Relaxed structures: amorphous Co67B28C5

A learned potential made each cell by melting and quenching, and DFT then relaxed it at 0 K.

A cell of the glass, with its volume free (B28C5Co66), relaxed in r2SCAN:
99
Lattice="9.6178 0 0 0 9.6178 0 0 0 9.6178" pbc="T T T"
B 3.771 2.704 0.031
Co 8.767 2.676 0.332
B 2.623 0.022 0.44
Co 0.94 8.704 0.503
B 4.285 9.47 0.641
Co 5.589 2.506 0.726
B 9.398 0.738 0.913
Co 9.261 6.76 0.884
Co 2.586 4.028 0.971
Co 7.536 5.092 1.063
B 4.96 7.935 1.212
B 5.689 4.531 1.251
Co 1.923 6.469 1.424
B 1.013 2.68 1.469
Co 4.3 6.041 1.488
Co 6.915 7.56 1.637
Co 7.608 0.99 1.738
Co 3.55 1.574 1.705
Co 0.298 4.575 1.778
Co 5.511 0.124 2.121
Co 1.269 0.742 2.275
Co 3.202 8.809 2.333
C 8.161 6.27 2.435
B 1.293 8.084 2.436
Co 8.981 8.696 2.404
Co 6.918 3.173 2.529
C 5.303 1.981 2.609
Co 4.394 3.735 2.647
Co 9.242 2.491 2.922
B 2.045 5.055 2.901
Co 2.101 2.876 3.217
Co 6.09 5.433 3.162
Co 5.137 7.571 3.33
B 7.084 9.111 3.271
Co 0.272 6.553 3.402
B 4.124 5.694 3.491
Co 8.199 4.744 3.627
B 2.83 0.811 3.749
Co 2.644 6.942 3.716
Co 6.439 1.365 4.021
Co 7.587 7.251 4.025
Co 8.797 0.549 4.207
B 1.159 1.375 4.307
Co 1.419 8.937 4.262
Co 0.639 4.264 4.406
Co 4.169 2.284 4.538
B 8.038 2.675 4.497
Co 4.621 9.419 4.549
B 4.881 4.511 4.573
Co 2.887 4.664 4.696
Co 6.362 3.42 5.188
B 8.91 5.881 5.15
B 0.015 2.389 5.307
B 5.976 7.532 5.367
Co 6.949 9.197 5.419
Co 4.413 6.384 5.472
Co 9.334 7.843 5.663
Co 2.01 2.7 5.791
Co 6.758 5.732 5.819
Co 3.038 0.443 6.038
Co 8.534 4.068 6.088
Co 2.144 7.559 6.077
Co 0.593 0.592 6.204
Co 7.95 1.684 6.438
Co 5.35 1.423 6.51
Co 4.406 3.952 6.532
Co 0.876 5.607 6.536
B 2.545 4.569 6.656
B 8.484 9.279 6.804
B 8.515 6.126 6.862
Co 4.895 8.52 6.895
B 6.772 0.071 7.41
B 5.377 5.555 7.393
Co 7.245 7.733 7.368
B 1.964 1.49 7.487
C 3.225 7.981 7.535
Co 0.348 2.859 7.584
Co 6.564 3.765 7.641
Co 3.475 6.111 7.701
B 7.062 5.722 7.854
Co 1.894 9.168 8.028
C 8.131 2.846 8.072
Co 2.65 3.294 8.149
Co 0.045 7.476 8.102
B 4.944 2.674 8.203
Co 9.267 0.709 8.379
Co 8.733 4.819 8.549
Co 3.906 0.993 8.621
Co 6.843 1.569 8.684
Co 1.385 5.481 8.944
Co 4.601 4.502 9.156
Co 5.798 6.583 9.19
B 7.796 6.716 9.16
Co 5.864 8.972 9.176
Co 3.421 7.785 9.446
Co 1.575 1.624 9.546
B 0.887 3.65 9.475
C 3.177 5.791 9.572
Co 8.14 8.799 9.588

A cell of the glass, with its volume free (B28C5Co68), relaxed in r2SCAN:
101
Lattice="9.6798 0 0 0 9.6798 0 0 0 9.6798" pbc="T T T"
Co 4.18 8.129 0.099
Co 0.703 5.711 0.412
Co 4.916 1.756 0.529
Co 9.008 3.555 0.463
Co 2.643 4.211 0.517
B 6.27 3.179 0.749
Co 7.449 1.536 0.754
Co 6.772 5.06 0.763
B 2.502 6.389 0.829
Co 6.396 7.473 0.9
B 7.605 9.111 0.915
Co 9.1 7.696 1.188
Co 4.363 5.937 1.342
B 0.598 1.914 1.368
Co 2.69 2.021 1.425
Co 1.564 9.627 1.429
B 3.696 0.126 1.505
Co 5.737 9.631 1.906
Co 9.088 0.328 2.031
B 6.06 1.977 2.236
Co 4.724 3.723 2.182
B 7.564 6.571 2.174
Co 3.031 7.852 2.153
B 8.963 2.55 2.342
Co 8.979 5.102 2.318
Co 1.105 3.606 2.466
B 4.405 1.467 2.601
B 6.061 5.622 2.615
Co 7.194 3.595 2.67
B 2.904 4.473 2.732
Co 1.492 6.108 2.709
B 9.092 6.97 3.04
Co 7.648 8.529 3.091
Co 5.429 7.555 3.174
Co 3.17 0.084 3.539
Co 0.842 1.338 3.522
Co 7.71 1.341 3.528
Co 0.716 8.406 3.495
Co 2.992 2.544 3.652
Co 3.759 6.016 3.729
C 3.578 7.945 3.976
Co 7.466 6.352 4.138
Co 5.565 2.473 4.19
Co 5.834 0.042 4.332
Co 9.043 3.35 4.293
B 4.019 4.087 4.323
Co 5.825 4.828 4.477
C 7.168 3.495 4.659
Co 1.999 4.618 4.735
Co 0.053 6.013 4.682
C 2.611 1.3 5.003
B 6.69 7.999 5.023
B 9.307 1.434 5.133
Co 2.246 7.161 5.276
Co 8.506 9.273 5.317
B 0.283 7.799 5.498
Co 4.683 7.791 5.501
Co 1.244 2.544 5.635
Co 1.377 9.621 5.568
B 0.284 4.39 5.845
B 6.156 6.356 5.784
Co 3.946 0.281 5.92
B 5.531 1.458 5.877
Co 3.712 2.816 5.9
Co 7.521 2.006 5.976
Co 7.906 4.729 6.001
Co 4.052 5.404 6.178
Co 8.039 7.127 6.431
Co 5.763 3.473 6.525
Co 6.34 9.484 6.71
C 2.634 6.412 6.953
Co 9.541 1.107 7.171
Co 0.842 5.87 7.168
Co 2.448 1.393 7.255
Co 0.26 8.342 7.399
Co 2.864 8.314 7.446
B 8.19 9.27 7.359
Co 9.491 3.459 7.503
Co 6.228 5.365 7.538
Co 2.456 3.886 7.648
Co 4.932 1.675 7.843
Co 5.367 7.491 7.755
B 4.528 9.344 7.895
B 7.465 1.121 8.048
B 1.357 0.041 8.325
Co 7.106 3.147 8.514
Co 8.428 5.395 8.534
Co 3.338 6.094 8.641
Co 7.878 7.864 8.726
B 9.657 7.028 8.84
B 8.789 2.013 8.862
B 0.884 4.215 8.927
B 3.289 2.479 9.046
Co 4.773 3.964 9.028
C 6.811 6.386 9.019
Co 3.11 0.42 9.232
Co 1.177 2.139 9.161
Co 6.143 9.544 9.151
B 5.264 6.085 9.286
Co 9.238 0.068 9.358
Co 1.634 7.975 9.515

A cell of the glass, with its volume free (B28C5Co66), relaxed in r2SCAN:
99
Lattice="9.6174 0 0 0 9.6174 0 0 0 9.6174" pbc="T T T"
Co 8.96 6.037 0.129
Co 4.62 8.028 0.139
Co 5.44 1.975 0.221
Co 7.695 0.713 0.425
B 8.935 2.378 0.386
Co 2.154 8.4 0.472
B 3.265 2.082 0.775
B 5.761 9.613 0.802
Co 1.754 6.019 0.937
B 1.933 0.757 1.024
Co 6.939 7.962 1.135
B 5.912 3.777 1.287
Co 0.248 3.953 1.41
Co 3.898 0.313 1.473
Co 2.811 3.962 1.462
B 5.306 6.687 1.475
Co 7.058 5.463 1.639
Co 9.325 8.368 1.687
Co 7.479 2.62 1.84
Co 0.08 1.187 1.937
C 1.417 7.477 2.053
B 5.238 8.426 2.156
Co 3.481 7.363 2.341
Co 4.68 2.592 2.366
C 7.986 7.153 2.411
Co 4.692 5.091 2.452
Co 9.524 6.093 2.487
Co 6.17 0.605 2.667
Co 2.396 1.924 2.749
Co 1.763 9.178 2.867
B 9.488 2.722 3.039
B 2.789 5.293 3.074
B 4.125 0.824 3.279
Co 8.405 4.295 3.313
Co 6.257 6.796 3.567
B 9.528 9.422 3.579
Co 6.182 3.826 3.711
Co 1.352 4.005 3.657
Co 1.568 6.803 3.946
Co 7.824 1.911 4.083
Co 8.542 7.629 4.182
B 2.99 8.208 4.156
Co 4.953 8.736 4.247
Co 0.665 1.532 4.422
Co 3.763 3.843 4.392
B 7.414 5.442 4.516
Co 3.922 6.289 4.455
B 6.672 0.318 4.697
Co 5.206 1.713 4.681
B 2.38 2.496 4.782
B 9.361 3.341 4.781
Co 2.975 0.553 4.861
B 2.243 5.179 5.025
Co 9.433 5.516 5.144
Co 1.133 8.732 5.304
Co 8.633 0.08 5.431
B 5.342 7.183 5.55
C 5.868 3.184 5.627
Co 5.53 5.073 5.635
Co 7.715 3.814 5.83
B 8.959 2.047 5.98
Co 3.311 7.806 6.125
Co 6.712 8.566 6.118
Co 1.25 3.663 6.168
Co 7.265 6.365 6.209
Co 6.86 1.589 6.448
Co 4.725 0.152 6.549
Co 3.445 2.311 6.531
Co 1.489 6.223 6.613
Co 9.191 7.596 6.655
B 2.742 0.049 6.798
Co 3.524 4.943 6.778
Co 1.106 1.238 7.02
Co 5.69 3.591 7.524
Co 8.843 5.143 7.542
Co 5.22 6.941 7.566
C 2.012 2.895 7.72
Co 8.369 9.572 7.721
Co 1.474 8.479 7.79
B 5.033 1.716 7.862
Co 8.739 2.365 7.96
B 3.617 8.508 8.047
B 6.681 5.479 8.098
Co 7.533 7.47 8.318
B 6.846 1.935 8.399
Co 6.043 9.506 8.422
Co 1.486 4.67 8.533
Co 3.028 6.599 8.516
Co 3.213 0.789 8.65
B 0.934 6.684 8.622
Co 3.551 3.28 8.765
B 9.396 8.005 9.001
B 9.323 3.912 9.118
Co 0.336 0.341 9.301
Co 7.314 3.866 9.304
Co 1.357 2.401 9.442
C 3.155 4.994 9.525
B 6.172 6.643 9.48
Co 5.067 5.07 9.597

A cell of the glass, with its volume free (B28C5Co68), relaxed in r2SCAN:
101
Lattice="9.7217 0 0 0 9.7217 0 0 0 9.7217" pbc="T T T"
B 9.098 0.773 0.023
B 0.703 8.035 0.017
Co 8.457 5.11 0.138
B 5.78 1.089 0.225
Co 6.925 8.968 0.247
Co 6.094 5.659 0.443
Co 2.618 7.661 0.397
Co 6.417 3.061 0.509
C 2.085 1.798 0.857
Co 2.513 5.146 1.14
Co 4.5 9.216 1.088
Co 0.55 6.529 1.201
Co 7.589 1.232 1.388
B 8.152 3.218 1.438
B 5.963 7.742 1.42
Co 9.286 9.02 1.437
Co 0.378 1.693 1.627
Co 0.234 4.11 1.801
Co 7.836 7.129 1.774
Co 4.284 6.803 1.931
Co 4.948 1.756 2.099
Co 4.936 4.407 2.094
Co 2.574 0.616 2.192
Co 2.824 3.038 2.167
B 7.391 9.101 2.312
B 6.15 6.239 2.444
B 2.27 6.767 2.38
B 3.072 8.373 2.424
B 6.636 2.829 2.544
B 9.057 5.804 2.499
Co 7.412 4.712 2.568
B 8.695 0.607 2.928
Co 1.073 8.258 3.13
Co 8.533 2.628 3.326
Co 3.219 5.108 3.488
Co 0.945 5.909 3.635
Co 6.248 7.959 3.565
Co 4.409 9.463 3.572
Co 6.67 0.895 3.677
B 9.143 4.499 3.836
B 2.45 9.36 3.922
Co 0.673 0.972 3.95
Co 1.227 3.397 4.01
Co 5.266 3.4 4.119
Co 8.167 6.431 4.249
Co 8.494 8.799 4.18
Co 5.551 5.778 4.317
B 4.93 1.505 4.391
Co 3.271 7.419 4.407
B 8.407 1.137 4.643
Co 2.933 1.537 4.602
B 3.143 3.597 4.767
B 0.254 7.353 4.761
Co 7.439 4.179 4.998
C 4.895 8.259 4.997
B 1.963 4.918 5.147
Co 1.263 9.058 5.568
Co 9.337 2.611 5.688
Co 9.705 5.118 5.73
B 1.325 1.553 5.839
Co 4.969 0.302 5.897
Co 3.817 5.167 5.915
Co 6.603 8.329 5.958
Co 6.77 2.107 6.061
Co 4.315 2.733 6.183
B 5.766 4.229 6.159
Co 1.809 6.654 6.21
Co 8.359 0.292 6.376
Co 6.916 6.05 6.373
Co 1.956 3.342 6.53
Co 9.001 7.534 6.472
Co 3.977 7.897 6.828
C 6.562 0.341 6.938
C 0.126 9.165 7.094
Co 2.949 0.907 7.266
B 8.48 2.459 7.429
B 8.578 5.675 7.429
B 5.811 7.26 7.515
Co 0.461 1.28 7.69
Co 7.29 4.048 7.673
Co 0.095 4.11 7.84
Co 5.034 5.449 7.871
Co 1.728 8.417 7.868
B 3.301 2.929 8.011
Co 5.329 2.408 8.146
Co 2.523 5.275 8.228
Co 5.259 9.659 8.284
Co 0.388 6.479 8.449
Co 7.39 1.164 8.513
Co 7.486 6.981 8.629
Co 9.024 8.831 8.675
C 5.919 4.166 8.899
B 3.383 9.107 8.879
Co 4.943 7.55 9.242
Co 1.783 3.082 9.316
Co 8.932 2.732 9.437
Co 3.691 1.431 9.625
Co 4.151 3.917 9.637
B 0.857 4.865 9.629
Co 1.487 0.227 9.675
B 3.923 5.945 9.704
